Relaxed structures: P-6m2 WN(10-10) on Fm-3m Al(100)

1 cell of WN(10-10) on 1 of Al(100), with [0001] along [011]; the film is strained by −1.1% and −2.6% in the plane and +2.0% along its normal. The learned potential PET-MAD placed the film on the substrate, for up to three pairs of terminations. DFT then relaxed up to 6 Å on each side of the interface, with the rest of the substrate held and the rest of the film rigid, and the same atoms of each slab alone.

The interface (6 Al, 5 N and 5 W atoms), relaxed in r2SCAN+rVV10:
16
Lattice="2.8127 0 0 0 2.8127 0 0 0 35.84" pbc="T T F"
Al 1.404 1.403 6.775
Al 2.81 2.811 8.804
Al 1.406 1.406 10.818
Al 0.001 0.002 12.815
Al 1.407 1.409 14.742
Al 0.002 0.005 16.673
N 1.409 0.005 18.2
W 0.003 1.412 19.15
N 1.41 1.413 20.792
W 0.003 0.007 21.597
N 1.408 0.006 23.267
W 0.005 1.414 24.116
N 1.414 1.414 25.769
W 0.011 0.007 26.633
N 1.413 0.007 28.299
W 0.005 1.412 29.045

The strained slab of P-6m2 WN(10-10) alone (5 N and 5 W atoms), relaxed in r2SCAN+rVV10:
10
Lattice="2.8127 0 0 0 2.8127 0 0 0 24" pbc="T T F"
N 1.411 0.016 6.649
W 0.004 1.423 7.375
N 1.411 1.422 9.061
W 0.004 0.016 9.869
N 1.411 0.016 11.53
W 0.007 1.424 12.38
N 1.417 1.423 14.033
W 0.013 0.016 14.897
N 1.416 0.016 16.563
W 0.008 1.422 17.308
